Relaxed crystal structures

In3Se2S2 (R-3m), relaxed in r2SCAN:
{"group": "R-3m", "cell": {"a": 3.937, "c": 38.351}, "sites": [["In", "3a", 0, 0, 0], ["In", "6c", 0, 0, 0.4213], ["S", "6c", 0, 0, 0.2935], ["Se", "6c", 0, 0, 0.1227]]}

In3Te2 (R-3m), relaxed in r2SCAN:
{"group": "R-3m", "cell": {"a": 4.304, "c": 30.333}, "sites": [["In", "3a", 0, 0, 0], ["In", "6c", 0, 0, 0.4002], ["Te", "6c", 0, 0, 0.2176]]}
